Relaxed structures: amorphous Zr58Bi31Ti11 oxide

A learned potential made each cell by melting and quenching, and DFT then relaxed it at 0 K.

A cell of the glass, with its volume free (Bi10O63Ti4Zr20), relaxed in r2SCAN+rVV10:
97
Lattice="10.8766 0 0 0 10.8766 0 0 0 10.8766" pbc="T T T"
O 1.867 3.521 0.009
Zr 1.53 7.894 0.04
Ti 6.883 10.428 0.041
O 3.002 6.444 0.397
O 6.79 6.498 0.539
Zr 4.869 7.532 0.51
O 3.25 9.027 0.779
O 10.854 6.612 0.928
O 8.061 0.597 0.994
Bi 3.596 2.153 1.155
O 0.494 9.245 1.232
O 6.11 9.248 1.169
O 10.062 3.505 1.492
Zr 8.166 2.748 1.647
O 8.638 7.809 1.644
Zr 10.147 0.046 1.744
O 1.114 0.816 2.06
O 7.346 4.457 2.416
O 4.98 6.726 2.358
O 3.883 0.43 2.544
Zr 2.341 10.005 2.469
Bi 2.627 5.775 2.719
Zr 7.16 6.577 2.694
O 2.742 3.427 2.811
Zr 10.421 7.62 2.777
O 1.714 7.858 2.881
O 6.877 1.876 3.019
O 9.455 1.527 3.076
O 9.772 9.567 3.246
Bi 5.732 10.348 3.432
Bi 0.684 3.079 3.525
Bi 5.546 3.619 3.55
O 0.577 5.313 3.573
O 8.955 6.404 3.707
O 3.933 8.906 3.849
O 6.639 8.159 3.968
O 6.019 5.575 4.436
O 1.505 10.132 4.394
Zr 8.404 1.851 4.771
O 3.115 6.35 4.786
O 10.861 7.677 4.824
Zr 5.072 7.362 4.948
O 9.679 3.7 5.081
Zr 2.117 8.35 5.07
O 7.659 0.01 5.159
O 6.947 3.148 5.207
O 4.979 0.274 5.404
Zr 9.91 5.729 5.355
Bi 10.18 9.806 5.443
O 1.673 3.146 5.601
O 4.354 3.64 5.554
O 9.694 1.278 6.306
Zr 2.819 4.867 6.34
O 7.835 5.742 6.299
O 3.697 8.346 6.363
O 0.873 5.595 6.453
Bi 3.611 1.579 6.555
Zr 6.177 4.411 6.554
O 4.868 5.925 6.773
O 6.164 8.107 6.776
O 1.046 8.79 6.813
Bi 6.434 10.433 6.898
Bi 0.007 2.936 7.058
O 8.549 9.131 7.127
O 9.787 6.84 7.222
Ti 7.952 7.324 7.304
O 5.501 2.285 7.47
Zr 0.799 7.16 7.943
O 2.829 3.701 8.031
O 2.797 6.298 7.962
O 1.092 1.277 8.054
Zr 4.425 7.597 8.085
O 4.005 10.857 8.172
O 6.777 4.249 8.5
Bi 9.426 10.57 8.773
O 7.513 0.747 9.049
O 7.585 6.913 9
O 2.607 8.573 9.21
Zr 6.066 2.298 9.386
O 10.494 3.181 9.496
Zr 3.141 4.893 9.648
O 1.108 5.855 9.645
O 4.928 6.153 9.647
O 10.687 8.166 9.571
O 5.192 8.89 9.61
Ti 3.743 10.18 9.756
Zr 1.025 1.739 9.931
Ti 7.086 5.194 10.062
O 8.26 9.335 10.135
O 4.542 3.439 10.201
O 8.937 5.373 10.342
O 10.457 0.525 10.596
O 2.677 0.673 10.588
O 5.355 0.658 10.556
Zr 9.005 7.462 10.619
O 7.224 3.372 10.795
Zr 10.808 4.606 10.842

A cell of the glass, with its volume free (Bi12O66Ti4Zr20), relaxed in r2SCAN+rVV10:
102
Lattice="11.1256 0 0 0 11.1256 0 0 0 11.1256" pbc="T T T"
O 1.733 10.162 0.058
O 0.973 5.846 0.215
O 6.747 4.644 0.415
O 4.962 0.367 0.598
O 3.044 7.964 0.592
O 10.961 8.102 0.607
Bi 4.766 6.604 0.695
O 2.983 1.937 0.882
O 7.272 1.912 0.896
Zr 10.767 4.361 1.039
O 3.524 4.558 0.981
Zr 10.839 10.078 1.232
O 8.921 11.053 1.187
O 6.921 8.92 1.361
O 0.602 0.714 1.631
Zr 6.748 10.915 1.624
Ti 7.241 3.555 1.777
Bi 1.446 7.251 1.929
Bi 3.191 11.065 2.038
O 0.885 3.332 2.166
O 8.961 3.905 2.209
Zr 2.763 3.365 2.538
O 10.847 5.802 2.568
Bi 7.891 7.628 2.697
O 1.047 9.284 2.776
Bi 9.753 1.504 2.852
O 5.945 3.638 3.065
O 5.228 10.764 3.067
O 6.117 6.587 3.186
O 7.644 0.698 3.326
O 9.976 10.415 3.335
O 3.307 1.647 3.481
O 3.424 4.572 4.101
O 7.614 9.027 4.238
Zr 5.529 5.22 4.504
Bi 10.473 5.471 4.633
Bi 5.163 1.066 4.689
O 10.316 7.665 4.716
Zr 0.236 9.437 4.703
Ti 8.398 10.632 4.678
O 0.758 3.545 4.842
O 9.586 1.364 5.058
O 7.282 5.039 5.437
O 1.754 8.597 5.649
O 3.744 10.699 5.622
O 1.133 5.937 5.764
O 4.732 6.643 5.8
O 6.945 11.026 5.821
O 0.879 0.169 5.876
Zr 2.454 4.327 5.91
O 9.639 9.9 5.911
Zr 0.046 2.105 6.108
Bi 5.062 8.856 6.319
O 4.57 4.178 6.508
O 2.146 2.437 6.649
Bi 8.722 7.871 6.765
O 9.924 3.592 6.931
O 6.794 2.47 6.959
Zr 2.609 0.373 7.083
O 4.463 1.442 7.076
Zr 7.963 4.13 7.095
Zr 1.577 7.44 7.214
Zr 7.064 0.536 7.729
O 2.712 5.573 7.657
Ti 5.057 2.912 7.845
O 3.599 8.105 7.771
Zr 4.79 6.107 7.86
O 6.282 7.626 7.851
O 10.666 7.963 7.876
O 8.64 5.897 7.954
O 8.227 9.566 8.118
Bi 10.497 10.485 8.147
O 0.192 1.767 8.232
O 1.648 9.899 8.173
O 5.688 10.239 8.186
O 6.241 4.736 8.437
O 8.799 1.001 8.556
O 0.316 5.339 8.695
Zr 10.444 3.538 9.026
O 3.746 3.453 9.205
O 8.411 3.581 9.176
O 3.358 0.218 9.281
O 5.874 1.636 9.258
O 1.588 7.431 9.395
Zr 6.928 8.759 9.594
Zr 2.171 5.153 9.736
Zr 7.748 5.57 9.841
O 4.007 6.113 9.839
Zr 10.661 6.996 9.913
O 8.705 7.624 9.946
Zr 2.783 9.057 9.858
Ti 5.04 11.059 9.876
O 4.829 9.205 10.253
O 1.036 3.56 10.368
O 6.374 6.961 10.411
O 7.096 10.722 10.411
O 10.389 10.87 10.359
Zr 8.696 1.089 10.585
O 9.658 5.287 10.642
Bi 1.249 1.263 10.659
O 10.065 2.513 11.038
Bi 4.762 2.938 11.051

A cell of the glass, with its volume free (Bi10O65Ti4Zr21), relaxed in r2SCAN+rVV10:
100
Lattice="11.1298 0 0 0 11.1298 0 0 0 11.1298" pbc="T T T"
Zr 6.411 3.21 0.085
Zr 7.369 6.693 0.222
O 2.552 7.17 0.259
O 4.967 1.727 0.357
O 3.215 4.398 0.489
Bi 10.069 4.162 0.633
O 0.406 6.043 0.675
Zr 4.385 7.998 0.8
O 8.232 2.812 0.916
O 7.08 0.257 0.966
Bi 0.687 0.986 1.303
O 8.546 5.519 1.441
O 0.62 8.627 1.605
O 5.4 4.191 1.682
O 2.372 2.17 1.843
O 6.109 7.067 1.897
Bi 7.264 9.542 2.059
O 9.163 7.933 2.205
O 9.302 10.727 2.235
Ti 3.398 3.649 2.278
Zr 8.272 1.416 2.422
Zr 1.45 6.827 2.435
O 10.442 2.062 2.514
O 5 9.24 2.605
O 3.398 7.352 2.651
O 6.492 2.198 2.948
O 2.285 4.865 2.944
Zr 10.454 9.251 3.118
O 0.763 11.035 3.108
Zr 6.371 4.266 3.446
Zr 9.062 6.229 3.365
O 11.029 5.787 3.506
Bi 3.024 9.775 3.502
O 8.394 4.21 3.737
O 4.269 3.082 3.935
Zr 5.257 7.386 3.872
O 6.958 10.951 3.965
O 0.985 8.27 4.066
O 7.209 6.407 4.276
O 4.884 5.454 4.444
Zr 10.833 1.208 4.489
Zr 5.547 1.329 4.604
O 8.71 1.542 4.551
O 3.973 0.073 4.825
O 9.444 7.815 4.831
O 10.094 10.412 4.884
O 3.678 8.364 5.005
Bi 0.936 4.538 5.148
O 10.443 3.143 5.18
O 6.442 3.247 5.278
O 1.404 1.555 5.44
O 6.114 8.218 5.55
Zr 8.13 10.884 5.736
Zr 8.539 3.408 5.759
Ti 4.443 4.151 5.764
Zr 7.849 7.279 6.238
Bi 0.073 8.513 6.202
O 6.456 0.794 6.407
O 2.939 4.928 6.369
O 0.575 6.384 6.435
O 4.253 2.31 6.456
O 8.824 5.348 6.469
Bi 2.731 0.831 6.874
Bi 4.506 8.983 6.872
O 7.991 9.265 6.9
O 9.391 0.668 7.055
O 5.56 4.452 7.216
O 2.232 8.507 7.397
O 0.094 4.104 7.494
O 7.949 2.756 7.594
Zr 2.352 6.526 7.644
O 4.409 7.002 7.564
O 9.646 7.645 7.669
Zr 5.979 2.375 7.873
Zr 10.111 5.7 8.17
O 7.057 6.999 8.184
O 1.726 2.012 8.379
Zr 8.792 0.81 8.928
O 4.615 0.961 8.874
Zr 5.436 5.71 8.892
Ti 0.261 2.99 8.96
Zr 8.213 8.787 9.026
O 7.09 10.54 9.006
O 0.826 6.397 9.14
O 3.253 5.478 9.197
O 5.058 3.576 9.5
O 9.641 10.092 9.455
O 7.035 1.814 9.73
O 9.787 4.413 9.654
O 10.302 1.777 9.832
Bi 3.35 2.397 10.2
O 9.175 7.15 10.212
O 1.128 3.776 10.337
O 6.975 4.995 10.284
Zr 5.774 0.022 10.459
O 5.32 6.917 10.53
Ti 2.116 5.465 10.653
Bi 0.051 7.971 10.661
O 7.206 8.733 10.971
O 4.408 9.78 11.032

A cell of the glass, with its volume free (Bi12O66Ti3Zr21), relaxed in r2SCAN+rVV10:
102
Lattice="11.1751 0 0 0 11.1751 0 0 0 11.1751" pbc="T T T"
O 0.257 6.333 0.14
O 7.065 6.23 0.351
Ti 5.309 2.314 0.491
O 9.33 8.214 0.533
O 9.437 1.722 0.62
O 3.458 2.726 0.644
O 5.364 4.357 0.723
O 2.319 8.227 1.229
O 5.525 8.299 1.229
Bi 3.847 9.616 1.257
O 9.379 5.293 1.515
O 2.968 5.46 1.504
Bi 8.375 3.179 1.729
Zr 1.336 6.661 1.933
Bi 8.163 9.457 1.917
Bi 0.147 0.976 2.027
O 5.99 1.694 2.051
Bi 5.505 6.001 2.144
O 9.94 10.389 2.584
O 10.954 7.717 2.731
O 1.28 10.402 2.941
O 10.329 3.022 2.972
O 1.876 1.725 3.277
Bi 2.719 3.771 3.251
O 7.247 5.471 3.327
O 0.956 5.266 3.48
Bi 9.416 6.112 3.543
O 6.72 10.395 3.519
O 8.258 8.102 3.573
O 8.147 2.015 3.749
O 3.848 9.718 3.766
O 4.826 4.505 3.896
Zr 6.342 1.111 4.028
Zr 11.117 9.25 4.011
O 2.498 7.138 4.143
Zr 2.615 0.121 4.285
O 4.371 1.267 4.527
Ti 9.682 2.746 4.65
Zr 6.49 4.619 5.045
Zr 7.417 9.333 5.131
O 10.8 1.258 5.215
O 8.519 4.261 5.22
O 9.517 9.91 5.154
Zr 3.701 8.339 5.268
O 11.042 7.47 5.393
O 5.75 8.191 5.423
O 1.584 9.735 5.414
O 2.228 3.927 5.542
Zr 1.348 5.935 5.492
O 6.348 2.661 5.595
O 10.86 3.978 5.687
O 7.39 0.15 5.923
O 2.349 0.984 6.166
Bi 3.967 2.574 6.474
Zr 9.637 0.118 6.648
Zr 0.862 2.529 6.648
O 6.003 5.708 6.617
O 9.095 2.258 6.674
O 2.868 6.837 6.673
O 8.694 6.222 6.934
O 8.045 8.563 6.983
O 3.546 9.408 7.098
Zr 7.129 1.887 7.346
Zr 9.37 4.346 7.31
Zr 10.1 7.696 7.264
Ti 6.872 7.098 7.423
O 10.711 9.675 7.419
O 0.188 5.948 7.454
Zr 1.587 10.318 7.461
O 0.209 0.82 7.781
O 5.251 1.335 7.776
O 2.426 2.68 8.082
O 11.095 3.494 8.195
O 7.423 3.741 8.156
O 5.423 7.94 8.252
O 8.305 0.539 8.408
Zr 3.296 7.553 8.574
O 1.593 8.69 8.741
Bi 4.864 10.465 8.7
O 2.834 0.055 8.88
O 7.304 6.472 9.159
O 10.17 7.514 9.319
Zr 0.478 5.194 9.419
O 2.311 6.091 9.527
O 4.583 3.5 9.602
O 9.568 4.887 9.611
Bi 10.695 1.646 9.862
Zr 2.899 1.847 9.924
Zr 6.34 4.57 9.856
O 4.766 6.098 9.989
O 7.066 9.4 10.04
O 4.101 8.868 10.197
O 1.594 3.742 10.335
O 10.011 10.706 10.308
Zr 6.004 7.777 10.392
Bi 7.935 0.115 10.463
O 4.76 0.858 10.593
Bi 0.064 8.838 10.635
O 6.983 2.822 10.776
Zr 3.37 4.748 10.835
O 1.263 1.028 10.924
Zr 9.098 6.352 10.967
